Relaxed structures from a DFT study of these cases:
- an O vacancy with 2 N in place of 2 O beside it near the interface of amorphous SiO2 on amorphous InGaZnO4 (model 2)
- an O vacancy near the interface of amorphous SiO2 on amorphous InGaZnO4 (model 2)

They can include metastable forms and reference structures, such as a clean host or a free molecule. Learned potentials proposed many of the starting structures, and made any amorphous part.

A periodic cell (Ga20In20N2O147Si35Zn20, charge +1, net moment 1 μB), relaxed in r2SCAN:
244
Lattice="11 0 0 0 11 0 0 0 26.7144" pbc="T T T"
In 10.998 9.027 0.034
In 8.44 5.838 0.125
O 3.501 9.046 0.089
Zn 9.049 1.168 0.247
O 7.014 1.486 0.192
Zn 10.759 3.524 0.613
O 7.248 3.989 0.582
O 6.686 6.923 0.72
Zn 5.908 0.188 0.943
O 6.791 9.492 0.904
O 9.755 10.536 0.989
Ga 2.563 10.49 1.075
Zn 2.691 7.537 1.206
O 9.73 7.784 1.254
Zn 2.393 2.518 1.725
O 3.979 6.218 1.683
O 4.255 0.009 1.772
O 9.6 2.405 1.819
O 1.47 9.145 1.803
O 1.071 4.045 2.013
O 1.657 0.814 2.142
O 9.13 5.326 2.107
In 8.496 9.231 2.247
Zn 10.737 6.584 2.349
Zn 10.604 0.695 2.447
In 7.946 3.441 2.595
In 5.755 6.631 2.581
O 1.52 6.81 2.946
O 3.538 3.273 3.02
In 2.867 5.212 3.167
O 6.676 1.997 3.389
O 7.51 7.633 3.435
Ga 4.643 10.235 3.437
Ga 1.699 8.565 3.617
O 9.008 10.794 3.554
O 6.813 5.062 3.656
O 3.611 8.723 3.68
In 0.099 3.553 3.78
Ga 8.543 5.986 3.845
O 6.444 10.185 3.756
Zn 4.889 2.373 4.013
Zn 2.002 0.775 4.205
O 0.247 1.592 4.27
Ga 7.443 0.662 4.438
O 9.209 4.063 4.416
O 4.508 6.224 4.401
O 10.107 6.773 4.421
O 3.943 0.592 4.469
O 1.011 9.976 4.622
O 1.599 4.597 5.072
Zn 6.973 8.677 5.099
Zn 10.156 0.06 5.157
Ga 5.806 5.138 5.345
Ga 3.812 7.701 5.412
O 1.885 7.742 5.548
O 4.653 3.622 5.603
O 8.704 1.329 5.679
O 5.098 9.011 5.949
Ga 2.852 3.55 6.057
In 0.3 6.311 6.083
O 6.774 6.753 6.125
O 8.383 9.545 6.125
O 6.24 0.952 6.279
O 2.507 1.728 6.272
In 9.105 3.25 6.437
O 7.098 4.225 6.438
In 4.358 0.078 6.512
Ga 1.196 9.411 6.456
O 0.055 10.878 6.931
O 4.138 6.644 6.979
O 9.641 5.297 7.085
Zn 7.931 0.385 7.309
Ga 1.006 1.374 7.335
Zn 6.23 2.675 7.304
O 0.01 2.916 7.3
Ga 7.85 5.809 7.313
O 2.77 9.867 7.292
Zn 5.677 7.78 7.465
O 10.975 8.275 7.49
Ga 9.173 8.832 7.579
O 2.822 4.057 7.851
O 1.256 6.126 8.113
O 8.12 2.284 8.178
Ga 3.131 5.927 8.278
Zn 0.758 4.25 8.418
O 8.383 7.395 8.445
O 4.519 0.572 8.648
O 8.504 10.127 8.793
Zn 3.426 2.468 8.924
O 1.772 1.339 9.023
O 5.417 3.005 9.044
O 7.253 5.259 9.03
O 5.555 8.734 9.057
Ga 0.774 7.713 9.237
In 3.654 9.687 9.189
O 2.695 7.761 9.613
O 4.267 5.711 9.723
Ga 8.808 6.055 9.844
Ga 8.645 2.693 9.877
Ga 5.742 4.614 9.87
Zn 9.976 10.561 10.023
O 10.013 1.494 10.231
In 7.245 8.891 10.224
O 0.512 9.377 10.191
O 1.205 3.802 10.303
O 10.575 6.777 10.338
Ga 0.789 1.948 10.429
O 9.362 4.331 10.423
In 5.27 1.239 10.54
O 3.718 2.632 11.014
O 7.361 2.055 11.136
Ga 3.797 6.992 11.074
O 3.613 10.583 11.119
O 8.079 7.11 11.207
Zn 10.961 4.893 11.442
O 6.26 10.497 11.403
O 8.896 9.708 11.526
Ga 2.686 3.951 11.673
O 6.008 4.726 11.685
O 5.423 7.694 11.776
In 1.679 10.019 11.822
O 1.003 0.965 11.954
O 2.998 5.691 12.142
In 9.931 7.915 12.207
In 7.866 0.392 12.399
O 2.904 8.345 12.393
In 4.732 9.498 12.627
Zn 6.65 3.253 12.68
In 6.851 6.337 12.733
O 1.301 3.656 12.858
O 0.097 6.163 12.923
Zn 1.871 6.969 13.218
O 0.438 9.058 13.356
O 6.169 1.587 13.488
In 0.541 1.877 13.772
O 7.687 4.571 13.774
O 8.74 7.365 13.828
O 9.097 0.483 14.016
O 9.997 3.311 14.037
O 4.84 10.513 14.367
In 0.537 4.821 14.536
O 1.235 0.222 14.657
Si 5.21 1.037 14.709
N 6.366 7.162 14.698
O 3.855 1.962 14.84
Si 8.729 3.932 14.815
Si 0.604 9.78 14.843
Si 7.899 7.823 15.101
O 7.701 9.44 15.146
O 1.678 6.417 15.247
O 3.79 7.806 15.329
Si 8.873 10.558 15.332
O 1.455 3.126 15.4
O 10.2 9.711 15.633
O 7.933 2.907 15.731
Si 5.133 7.093 15.718
O 9.563 5.027 15.81
O 1.575 8.98 15.846
Si 2.942 2.764 15.917
O 6.023 1.195 16.135
Si 2.331 7.619 16.098
O 3.754 4.153 16.237
O 8.394 7.232 16.544
O 8.524 0.468 16.607
Si 7.472 1.681 16.679
Si 9.059 5.888 17.154
N 5.176 6.296 17.162
O 2.744 1.93 17.275
Si 4.506 4.748 17.533
O 2.677 7.445 17.655
O 8.041 4.931 17.94
O 5.71 3.824 18.008
O 10.278 6.262 18.133
O 7.618 2.239 18.189
O 0.526 0.791 18.323
Si 1.839 1.756 18.587
Si 7.197 3.732 18.635
O 3.484 4.896 18.748
O 1.306 3.166 19.186
Si 2.525 7.89 19.226
O 9.795 9.748 19.284
O 2.943 9.423 19.458
Si 10.748 0.056 19.554
O 2.853 1.058 19.642
O 1.014 7.527 19.622
Si 10.736 6.551 19.683
O 7.274 3.876 20.225
O 3.491 7.034 20.18
Si 3.673 5.44 20.273
O 9.825 1.13 20.361
O 0.046 5.123 20.396
Si 2.533 10.676 20.415
O 9.633 7.416 20.498
Si 1.152 3.938 20.608
Si 9.233 8.983 20.644
O 0.935 10.588 20.57
O 5.135 5.211 20.84
O 7.644 9.043 20.994
O 2.523 4.67 21.089
Si 6.396 4.439 21.467
O 0.858 2.801 21.72
Si 9.327 0.587 21.816
O 7.706 0.535 21.909
O 9.79 9.982 21.85
O 3.211 10.732 21.856
Si 7.173 10.012 22.239
O 5.815 3.188 22.297
O 7.248 5.466 22.338
O 5.582 9.874 22.298
O 9.977 1.497 22.973
Si 4.342 10.632 22.99
Si 0.409 2.243 23.167
O 9.589 5.008 23.402
O 8.762 7.416 23.367
O 4.887 1.054 23.532
Si 8.225 5.889 23.558
Si 5.296 2.602 23.688
O 7.791 9.741 23.72
O 1.355 1.213 24.015
O 3.94 3.352 24.221
O 0.452 3.482 24.184
O 3.744 9.819 24.241
O 0.932 5.998 24.276
Si 8.839 8.682 24.379
Si 10.76 4.893 24.488
O 6.461 2.854 24.797
O 3.243 7.275 24.812
O 10.285 9.18 24.818
O 7.564 5.651 24.981
Si 3.973 8.641 25.316
Si 2.046 6.347 25.396
O 5.574 8.396 25.416
Si 1.198 1.257 25.646
Si 3.456 3.511 25.751
O 8.146 8.207 25.794
O 2.713 4.929 25.949
O 10.237 4.9 26.046
O 10.79 1.843 26.191
O 2.389 2.327 26.262
O 1.515 10.794 26.253
Si 6.38 2.946 26.419
Si 6.714 8.273 26.532
O 1.301 7.147 26.589
O 4.76 3.187 26.71

A periodic cell (Ga20In20N2O147Si35Zn20, charge +2), relaxed in r2SCAN:
244
Lattice="11 0 0 0 11 0 0 0 26.7144" pbc="T T T"
O 4.744 3.187 0.01
In 8.384 5.772 0.07
In 0.02 9.053 0.072
O 3.515 9.058 0.118
Zn 9.039 1.201 0.236
O 7.005 1.474 0.204
Zn 10.756 3.545 0.605
O 7.232 3.966 0.583
O 6.682 6.902 0.727
Zn 5.898 0.158 0.916
O 6.806 9.478 0.915
Ga 2.582 10.509 1.094
O 9.761 10.595 1.058
Zn 2.691 7.557 1.218
O 9.765 7.883 1.337
Zn 2.378 2.536 1.7
O 3.969 6.221 1.679
O 4.268 0.025 1.799
O 9.594 2.424 1.816
O 1.484 9.176 1.824
O 1.064 4.056 2.015
O 9.124 5.359 2.071
O 1.671 0.831 2.189
Zn 10.738 6.591 2.339
In 8.467 9.242 2.296
Zn 10.592 0.729 2.486
In 7.936 3.443 2.596
In 5.748 6.627 2.578
O 1.527 6.835 2.926
O 3.51 3.265 3.025
In 2.857 5.219 3.162
O 6.671 2.018 3.434
O 7.499 7.633 3.445
Ga 4.666 10.234 3.456
O 6.813 5.066 3.645
Ga 1.698 8.582 3.634
O 9.046 10.837 3.563
O 3.617 8.733 3.688
In 0.104 3.572 3.792
Ga 8.543 5.992 3.824
O 6.481 10.191 3.765
Zn 4.865 2.372 4.013
O 0.202 1.58 4.231
Zn 2.007 0.815 4.276
O 9.199 4.058 4.394
O 4.503 6.221 4.393
O 10.118 6.756 4.401
O 3.969 0.577 4.508
Ga 7.394 0.693 4.511
O 0.99 9.995 4.639
O 1.598 4.625 5.05
Zn 6.992 8.655 5.126
Zn 10.111 10.96 5.203
Ga 5.803 5.141 5.337
Ga 3.817 7.699 5.41
O 1.886 7.759 5.532
O 4.649 3.621 5.601
O 8.729 1.301 5.712
O 5.122 9.004 5.944
Ga 2.842 3.58 6.05
O 8.493 9.514 6.044
In 0.292 6.334 6.091
O 6.759 6.757 6.124
O 2.425 1.763 6.162
O 6.28 0.944 6.28
In 9.096 3.275 6.426
O 7.094 4.231 6.419
In 4.412 0.029 6.545
Ga 1.208 9.416 6.473
O 0.059 10.901 6.923
O 4.127 6.642 6.968
O 9.626 5.315 7.055
Ga 0.991 1.415 7.314
Zn 6.208 2.705 7.304
O 0.003 2.957 7.263
Ga 7.841 5.821 7.314
O 2.784 9.867 7.295
Zn 7.958 0.438 7.391
Zn 5.656 7.763 7.491
O 10.984 8.294 7.488
Ga 9.174 8.828 7.577
O 2.818 4.066 7.839
O 1.243 6.136 8.092
O 8.086 2.325 8.161
Ga 3.119 5.951 8.289
Zn 0.743 4.27 8.421
O 8.369 7.399 8.427
O 4.526 0.57 8.649
O 8.503 10.127 8.77
Zn 3.439 2.503 8.945
O 1.798 1.369 8.97
O 5.413 3.008 9.044
O 7.257 5.251 9.023
O 5.549 8.779 9.038
In 3.622 9.697 9.227
Ga 0.776 7.732 9.252
O 2.702 7.736 9.581
O 4.276 5.713 9.713
Ga 8.81 6.055 9.845
Ga 8.631 2.693 9.878
Ga 5.746 4.617 9.881
Zn 9.99 10.546 10.037
O 10.018 1.491 10.067
In 7.22 8.883 10.25
O 0.571 9.41 10.176
O 1.205 3.801 10.279
O 10.56 6.799 10.319
Ga 0.775 1.953 10.369
O 9.369 4.325 10.406
In 5.255 1.214 10.579
O 3.716 2.631 11.009
O 7.371 2.035 11.137
Ga 3.788 6.981 11.08
O 3.616 10.596 11.148
O 8.064 7.101 11.197
O 6.26 10.481 11.428
Zn 10.945 4.825 11.483
O 8.9 9.7 11.514
Ga 2.669 3.939 11.683
O 6.015 4.713 11.688
O 5.426 7.691 11.734
O 0.904 0.97 11.885
In 1.674 10.057 11.892
O 2.988 5.678 12.138
In 9.927 7.875 12.203
In 7.866 0.373 12.432
O 2.901 8.335 12.369
Zn 6.654 3.243 12.7
In 6.846 6.336 12.746
In 4.733 9.457 12.664
O 1.266 3.626 12.831
O 0.092 6.122 12.911
Zn 1.85 6.967 13.223
O 0.434 8.959 13.345
O 6.192 1.559 13.495
In 0.484 1.837 13.749
O 7.673 4.58 13.773
O 8.752 7.327 13.816
O 9.218 0.528 13.97
O 9.985 3.325 14.04
O 1.377 0.126 14.384
O 4.887 10.475 14.386
In 0.543 4.788 14.552
N 6.358 7.283 14.644
Si 5.234 1.004 14.729
O 3.874 1.914 14.847
Si 8.717 3.949 14.823
Si 0.687 9.747 14.789
Si 7.917 7.856 15.07
O 7.83 9.486 15.056
O 1.638 6.411 15.239
O 3.804 7.712 15.287
Si 8.977 10.612 15.304
O 1.449 3.046 15.355
O 10.328 9.827 15.644
O 7.905 2.909 15.705
Si 5.164 7.031 15.715
O 9.543 5.035 15.819
O 1.665 8.976 15.791
Si 2.936 2.706 15.915
O 6.052 1.159 16.146
Si 2.362 7.584 16.081
O 3.719 4.096 16.244
O 8.384 7.26 16.516
O 8.579 0.503 16.57
Si 7.492 1.684 16.677
N 5.262 6.183 17.078
Si 9.009 5.902 17.154
O 2.7 1.856 17.257
Si 4.532 4.726 17.5
O 2.65 7.443 17.645
O 7.974 4.94 17.908
O 5.665 3.722 18.033
O 7.66 2.243 18.18
O 10.211 6.266 18.156
O 0.498 0.771 18.345
Si 1.82 1.73 18.591
Si 7.168 3.72 18.62
O 3.501 4.906 18.718
O 1.3 3.153 19.172
Si 2.501 7.884 19.211
O 9.768 9.736 19.324
O 2.916 9.418 19.451
Si 10.726 0.042 19.581
O 0.985 7.529 19.605
O 2.83 1.047 19.66
Si 10.715 6.548 19.692
O 7.271 3.876 20.211
Si 3.676 5.441 20.241
O 3.46 7.031 20.174
O 9.808 1.116 20.395
O 0.051 5.117 20.391
Si 2.512 10.658 20.421
O 9.63 7.404 20.546
Si 1.159 3.932 20.59
O 0.915 10.575 20.596
Si 9.224 8.968 20.687
O 5.136 5.238 20.83
O 7.636 9.026 21.048
O 2.538 4.649 21.063
Si 6.402 4.469 21.441
O 0.86 2.805 21.719
Si 9.323 0.577 21.852
O 9.779 9.97 21.899
O 3.192 10.695 21.866
O 7.703 0.525 21.973
O 5.83 3.238 22.313
O 7.277 5.509 22.285
O 5.575 9.871 22.343
Si 7.165 10.003 22.282
O 9.986 1.496 23
Si 4.325 10.642 22.995
Si 0.417 2.25 23.164
O 9.59 4.993 23.396
O 8.82 7.411 23.407
O 4.85 1.085 23.5
Si 8.234 5.891 23.525
Si 5.283 2.622 23.673
O 7.767 9.713 23.774
O 1.362 1.22 24.027
O 3.934 3.377 24.23
O 0.468 3.488 24.192
O 0.922 6.016 24.293
O 3.749 9.857 24.284
Si 8.843 8.679 24.411
Si 10.762 4.894 24.478
O 6.442 2.831 24.805
O 3.236 7.299 24.839
O 7.526 5.631 24.929
O 10.263 9.24 24.883
Si 3.979 8.659 25.331
Si 2.037 6.364 25.41
O 5.579 8.401 25.44
Si 1.194 1.27 25.649
Si 3.448 3.53 25.754
O 8.165 8.154 25.825
O 2.703 4.946 25.968
O 10.222 4.905 26.037
O 10.783 1.851 26.202
O 2.376 2.346 26.28
O 1.512 10.818 26.292
Si 6.356 2.925 26.418
Si 6.725 8.255 26.543
O 1.293 7.166 26.609

A periodic cell (Ga20In20N2O147Si35Zn20, charge +1, net moment 1 μB), relaxed in HSE06:
244
Lattice="11 0 0 0 11 0 0 0 26.7144" pbc="T T T"
In 0.007 9.035 0.042
In 8.382 5.728 0.081
O 3.519 9.058 0.062
Zn 9.035 1.156 0.217
O 6.981 1.436 0.166
Zn 10.746 3.514 0.617
O 7.231 3.928 0.574
O 6.709 6.881 0.713
Zn 5.895 0.105 0.895
O 6.823 9.441 0.904
O 9.764 10.547 0.978
Ga 2.571 10.502 1.068
Zn 2.717 7.554 1.191
O 9.792 7.843 1.31
Zn 2.381 2.551 1.729
O 4.012 6.253 1.707
O 9.557 2.392 1.774
O 1.506 9.152 1.797
O 4.263 10.986 1.774
O 1.039 4.051 2.027
O 1.671 0.831 2.129
O 9.107 5.334 2.067
In 8.533 9.238 2.247
Zn 10.763 6.564 2.325
Zn 10.6 0.73 2.424
In 7.961 3.438 2.605
In 5.788 6.641 2.587
O 1.547 6.815 2.945
O 3.528 3.311 3.022
In 2.906 5.25 3.183
O 6.68 2.031 3.417
O 7.52 7.646 3.434
Ga 4.64 10.255 3.453
O 9.002 10.805 3.547
Ga 1.709 8.571 3.611
O 6.832 5.079 3.659
O 3.61 8.747 3.709
In 0.14 3.582 3.825
Ga 8.559 5.996 3.81
O 6.435 10.206 3.775
Zn 4.88 2.4 4.019
Zn 1.996 0.767 4.184
O 0.253 1.611 4.247
Ga 7.449 0.675 4.425
O 9.228 4.052 4.389
O 4.528 6.251 4.409
O 10.13 6.737 4.399
O 3.937 0.611 4.479
O 1.014 9.977 4.613
Zn 10.16 0.087 5.145
O 1.61 4.62 5.088
Zn 6.971 8.692 5.102
Ga 5.824 5.156 5.345
Ga 3.811 7.722 5.42
O 4.651 3.664 5.599
O 1.877 7.755 5.554
O 8.696 1.341 5.675
O 5.098 9.027 5.963
Ga 2.863 3.581 6.074
In 0.297 6.333 6.087
O 6.763 6.755 6.144
O 8.386 9.548 6.131
O 6.23 0.968 6.304
O 2.516 1.766 6.288
In 9.106 3.261 6.423
O 7.112 4.231 6.436
In 4.362 0.095 6.517
Ga 1.202 9.43 6.451
O 0.075 10.903 6.91
O 9.637 5.311 7.042
O 4.106 6.677 6.987
Zn 7.928 0.39 7.3
Ga 1.008 1.402 7.329
Zn 6.255 2.688 7.325
O 0.008 2.941 7.285
Ga 7.858 5.814 7.311
O 2.776 9.89 7.29
Zn 5.66 7.786 7.472
O 10.976 8.299 7.49
Ga 9.17 8.836 7.582
O 2.818 4.089 7.865
O 1.233 6.139 8.13
O 8.141 2.298 8.18
Ga 3.112 5.963 8.29
Zn 0.768 4.248 8.434
O 8.398 7.393 8.441
O 4.51 0.588 8.658
O 8.49 10.124 8.791
Zn 3.423 2.484 8.92
O 1.752 1.385 9.022
O 7.237 5.286 9.025
O 5.423 3.022 9.056
O 5.545 8.737 9.073
Ga 0.754 7.733 9.243
In 3.656 9.701 9.182
O 2.68 7.78 9.611
O 4.271 5.743 9.717
Ga 8.653 2.698 9.883
Ga 5.736 4.638 9.871
Ga 8.779 6.079 9.855
Zn 9.947 10.572 10.03
O 10.018 1.504 10.247
In 7.229 8.913 10.228
O 0.499 9.405 10.168
O 1.181 3.811 10.347
O 9.349 4.354 10.405
O 10.549 6.816 10.364
In 5.261 1.265 10.534
Ga 0.789 1.952 10.452
O 3.717 2.649 11.005
O 7.365 2.054 11.136
Ga 3.789 7.018 11.067
O 3.573 10.577 11.101
O 8.042 7.127 11.215
Zn 10.94 4.943 11.426
O 6.219 10.516 11.383
O 8.856 9.712 11.52
Ga 2.694 3.966 11.674
O 6.014 4.742 11.685
O 5.391 7.715 11.808
In 1.646 10.014 11.8
O 1.025 0.975 11.976
O 2.986 5.712 12.109
In 9.883 7.923 12.233
In 7.808 0.386 12.396
O 2.866 8.363 12.391
In 4.686 9.523 12.606
Zn 6.673 3.268 12.679
In 6.821 6.34 12.744
O 1.387 3.669 12.922
O 0.077 6.16 12.941
Zn 1.866 6.957 13.205
O 0.383 9.088 13.331
O 6.096 1.616 13.446
In 0.656 1.907 13.798
O 7.734 4.535 13.777
O 8.685 7.371 13.834
O 10.039 3.265 14.032
O 8.901 0.385 14.066
O 4.809 10.539 14.335
In 0.543 4.822 14.548
O 1.119 0.221 14.724
Si 5.179 1.058 14.685
N 6.34 7.046 14.724
Si 8.77 3.876 14.811
Si 0.517 9.766 14.839
O 3.823 1.975 14.856
Si 7.853 7.74 15.143
O 1.712 6.409 15.224
O 3.784 7.854 15.346
O 7.598 9.335 15.283
Si 8.761 10.467 15.381
O 1.462 3.154 15.457
O 10.111 9.631 15.609
O 7.994 2.855 15.746
Si 5.102 7.1 15.73
O 9.607 4.974 15.808
O 1.508 8.955 15.817
Si 2.953 2.794 15.952
O 6.016 1.207 16.093
Si 2.313 7.63 16.082
O 3.771 4.181 16.25
O 8.382 7.128 16.557
O 8.468 0.395 16.658
Si 7.462 1.645 16.676
Si 9.106 5.82 17.161
N 5.137 6.352 17.207
O 2.777 1.96 17.308
Si 4.514 4.772 17.549
O 2.65 7.442 17.638
O 5.761 3.886 17.956
O 8.146 4.844 17.98
O 10.323 6.247 18.117
O 7.565 2.193 18.191
O 0.552 0.807 18.333
Si 1.863 1.766 18.609
Si 7.211 3.7 18.632
O 3.512 4.867 18.778
O 1.33 3.17 19.212
Si 2.53 7.888 19.208
O 9.819 9.758 19.268
O 2.946 9.421 19.426
Si 10.77 0.061 19.552
O 1.032 7.517 19.63
O 2.874 1.052 19.653
Si 10.753 6.547 19.673
O 7.241 3.843 20.218
O 3.511 7.04 20.15
Si 3.681 5.45 20.287
O 9.844 1.129 20.358
O 0.048 5.124 20.395
Si 2.549 10.661 20.401
O 9.644 7.422 20.465
Si 1.161 3.952 20.622
Si 9.253 8.987 20.618
O 0.954 10.584 20.562
O 5.133 5.228 20.874
O 7.668 9.044 20.972
O 2.519 4.703 21.105
Si 6.396 4.434 21.464
O 0.87 2.82 21.733
Si 9.349 0.579 21.808
O 9.809 9.977 21.83
O 3.234 10.679 21.836
O 7.733 0.523 21.912
Si 7.208 9.999 22.229
O 5.819 3.193 22.303
O 7.285 5.456 22.297
O 5.619 9.866 22.284
O 9.996 1.49 22.964
Si 4.369 10.61 22.965
Si 0.417 2.246 23.17
O 9.603 4.996 23.399
O 8.783 7.395 23.36
O 4.882 1.045 23.493
Si 8.238 5.873 23.531
Si 5.29 2.586 23.676
O 7.82 9.714 23.709
O 1.362 1.217 24.014
O 3.936 3.331 24.211
O 0.452 3.477 24.193
O 3.791 9.799 24.222
O 0.94 5.987 24.282
Si 8.859 8.653 24.376
Si 10.765 4.888 24.49
O 6.447 2.818 24.792
O 3.256 7.271 24.797
O 10.296 9.154 24.829
O 7.544 5.62 24.933
Si 3.997 8.627 25.304
Si 2.062 6.346 25.389
O 5.593 8.365 25.429
Si 1.2 1.264 25.642
Si 3.455 3.505 25.736
O 8.167 8.162 25.785
O 2.74 4.933 25.936
O 10.225 4.896 26.038
O 10.791 1.839 26.18
O 1.526 10.806 26.25
O 2.378 2.342 26.256
Si 6.358 2.893 26.411
Si 6.743 8.23 26.529
O 1.327 7.146 26.581
O 4.749 3.163 26.698

A periodic cell (Ga20In20N2O147Si35Zn20), relaxed in HSE06:
244
Lattice="11 0 0 0 11 0 0 0 26.7144" pbc="T T T"
In 8.365 5.721 0.081
In 0.001 9.043 0.062
O 3.51 9.068 0.069
Zn 9.03 1.159 0.213
O 6.968 1.434 0.159
Zn 10.735 3.519 0.622
O 7.219 3.923 0.575
O 6.694 6.879 0.723
Zn 5.891 0.109 0.908
O 6.814 9.441 0.916
O 9.755 10.556 0.988
Ga 2.566 10.514 1.076
Zn 2.712 7.559 1.2
O 9.789 7.857 1.335
Zn 2.37 2.556 1.731
O 4.005 6.254 1.711
O 9.542 2.391 1.766
O 1.5 9.161 1.803
O 4.26 10.986 1.786
O 1.024 4.051 2.035
O 1.671 0.837 2.14
O 9.095 5.334 2.065
Zn 10.754 6.564 2.338
In 8.521 9.243 2.265
Zn 10.591 0.736 2.434
In 7.95 3.431 2.61
In 5.779 6.637 2.599
O 1.544 6.82 2.942
O 3.535 3.314 3.007
In 2.899 5.25 3.191
O 6.674 2.02 3.425
O 7.514 7.637 3.443
Ga 4.64 10.247 3.464
Ga 1.708 8.573 3.618
O 8.995 10.804 3.561
O 6.824 5.071 3.663
O 3.61 8.738 3.704
In 0.136 3.586 3.843
Ga 8.551 5.985 3.817
O 6.438 10.198 3.777
Zn 4.87 2.391 4.021
Zn 1.995 0.777 4.212
O 0.236 1.609 4.237
O 9.213 4.043 4.386
O 4.523 6.245 4.412
O 10.128 6.722 4.399
O 3.946 0.6 4.495
Ga 7.435 0.67 4.453
O 1.018 9.98 4.62
O 1.614 4.622 5.079
Zn 6.973 8.682 5.114
Zn 10.155 0.081 5.154
Ga 5.818 5.146 5.356
Ga 3.807 7.715 5.425
O 4.641 3.659 5.588
O 1.874 7.755 5.551
O 8.694 1.332 5.692
O 5.098 9.017 5.954
Ga 2.858 3.576 6.075
In 0.286 6.341 6.101
O 6.76 6.739 6.147
O 8.386 9.535 6.144
O 2.49 1.762 6.246
O 6.236 0.953 6.313
In 9.094 3.253 6.432
O 7.098 4.216 6.447
In 4.373 0.072 6.539
Ga 1.203 9.429 6.463
O 0.077 10.903 6.91
O 9.628 5.298 7.028
O 4.108 6.67 6.988
Zn 7.939 0.379 7.332
Ga 1.006 1.405 7.322
O 0.01 2.944 7.26
Ga 7.851 5.801 7.328
O 2.782 9.874 7.301
Zn 6.256 2.671 7.358
Zn 5.663 7.779 7.477
O 10.972 8.297 7.491
Ga 9.159 8.821 7.606
O 2.821 4.081 7.859
O 1.229 6.135 8.112
O 8.133 2.291 8.188
Ga 3.108 5.96 8.294
Zn 0.761 4.248 8.424
O 8.398 7.362 8.437
O 4.507 0.576 8.677
O 8.495 10.105 8.814
O 1.766 1.382 9.001
Zn 3.431 2.49 8.951
O 7.243 5.259 9.042
O 5.572 8.785 9.037
O 5.417 3.006 9.079
In 3.657 9.684 9.209
Ga 0.754 7.732 9.255
O 2.684 7.75 9.591
O 4.268 5.721 9.714
Ga 8.634 2.684 9.902
Ga 5.734 4.623 9.894
Ga 8.785 6.066 9.877
Zn 9.956 10.548 10.066
O 10.013 1.492 10.198
O 0.537 9.407 10.177
O 1.192 3.797 10.304
In 7.202 8.9 10.284
Ga 0.779 1.946 10.42
O 9.353 4.334 10.419
O 10.546 6.812 10.352
In 5.239 1.212 10.586
O 3.711 2.625 11.034
Ga 3.773 6.988 11.072
O 3.616 10.547 11.139
O 7.362 2.035 11.158
O 8.046 7.115 11.228
Zn 10.94 4.864 11.476
O 8.867 9.702 11.548
O 6.239 10.496 11.452
Ga 2.66 3.933 11.689
O 6.008 4.732 11.702
O 5.4 7.709 11.704
In 1.676 10.029 11.839
O 0.988 0.971 11.936
O 2.989 5.671 12.123
In 9.914 7.897 12.241
O 2.884 8.325 12.377
In 7.841 0.379 12.454
Zn 6.663 3.258 12.704
In 4.722 9.431 12.688
O 1.26 3.647 12.847
In 6.81 6.353 12.762
O 0.097 6.143 12.928
Zn 1.883 6.937 13.241
O 0.418 9.057 13.324
O 6.185 1.579 13.51
In 0.539 1.868 13.777
O 7.702 4.575 13.77
O 8.777 7.358 13.858
O 9.163 0.501 13.996
O 10.002 3.31 14.094
O 4.848 10.509 14.365
O 1.319 0.192 14.536
In 0.524 4.806 14.566
N 6.324 7.353 14.569
Si 5.226 1.019 14.731
Si 8.717 3.943 14.841
Si 0.665 9.774 14.802
O 3.885 1.946 14.864
Si 7.871 7.858 15.07
O 7.796 9.486 15.126
O 1.644 6.4 15.237
O 3.818 7.681 15.269
Si 8.956 10.593 15.331
O 1.48 3.101 15.368
O 7.898 2.912 15.725
Si 5.196 6.996 15.701
O 1.667 8.956 15.739
O 10.301 9.787 15.653
O 9.527 5.037 15.834
Si 2.962 2.756 15.931
O 6.059 1.142 16.143
Si 2.388 7.581 16.054
O 3.745 4.126 16.26
O 8.321 7.235 16.517
O 8.588 0.51 16.591
Si 7.488 1.679 16.685
N 5.357 6.172 17.036
Si 8.973 5.902 17.159
O 2.712 1.881 17.256
Si 4.586 4.797 17.489
O 2.621 7.462 17.626
O 8.01 4.905 17.952
O 5.651 3.717 18.061
O 10.187 6.3 18.142
O 7.639 2.227 18.192
O 0.524 0.786 18.342
Si 1.843 1.746 18.586
Si 7.147 3.709 18.626
O 3.531 4.919 18.714
O 1.314 3.156 19.179
Si 2.507 7.883 19.185
O 9.799 9.752 19.304
O 2.909 9.422 19.424
Si 10.751 0.057 19.569
O 2.852 1.05 19.647
O 0.999 7.518 19.601
Si 10.716 6.556 19.666
O 7.253 3.864 20.22
Si 3.684 5.46 20.217
O 3.476 7.054 20.158
O 9.823 1.126 20.373
O 0.04 5.121 20.36
Si 2.529 10.659 20.397
O 9.649 7.424 20.531
Si 1.165 3.958 20.58
O 0.935 10.597 20.589
Si 9.248 8.985 20.66
O 5.122 5.252 20.863
O 2.528 4.696 21.048
O 7.662 9.047 21.013
Si 6.383 4.457 21.441
O 0.867 2.84 21.718
Si 9.341 0.589 21.828
O 3.226 10.678 21.832
O 9.797 9.987 21.869
O 7.725 0.533 21.951
O 5.809 3.218 22.298
O 7.265 5.474 22.301
O 5.613 9.877 22.311
Si 7.201 10.008 22.26
O 9.997 1.511 22.971
Si 4.353 10.625 22.964
Si 0.422 2.268 23.154
O 9.587 5.001 23.406
O 8.774 7.399 23.383
O 4.856 1.067 23.484
Si 8.219 5.877 23.532
Si 5.276 2.606 23.662
O 7.806 9.718 23.745
O 1.361 1.236 24.008
O 3.927 3.353 24.21
O 0.455 3.494 24.186
O 3.784 9.821 24.234
O 0.923 6.006 24.291
Si 8.849 8.655 24.397
Si 10.755 4.897 24.489
O 6.433 2.822 24.788
O 3.243 7.289 24.802
O 7.527 5.62 24.937
O 10.285 9.159 24.852
Si 3.988 8.643 25.309
Si 2.05 6.361 25.392
O 5.583 8.371 25.441
Si 1.193 1.278 25.635
Si 3.446 3.519 25.734
O 8.159 8.155 25.806
O 2.732 4.948 25.937
O 10.215 4.898 26.039
O 10.783 1.849 26.174
O 2.367 2.359 26.254
O 1.523 10.824 26.253
Si 6.345 2.893 26.405
Si 6.732 8.229 26.542
O 1.32 7.156 26.59
O 4.738 3.171 26.695
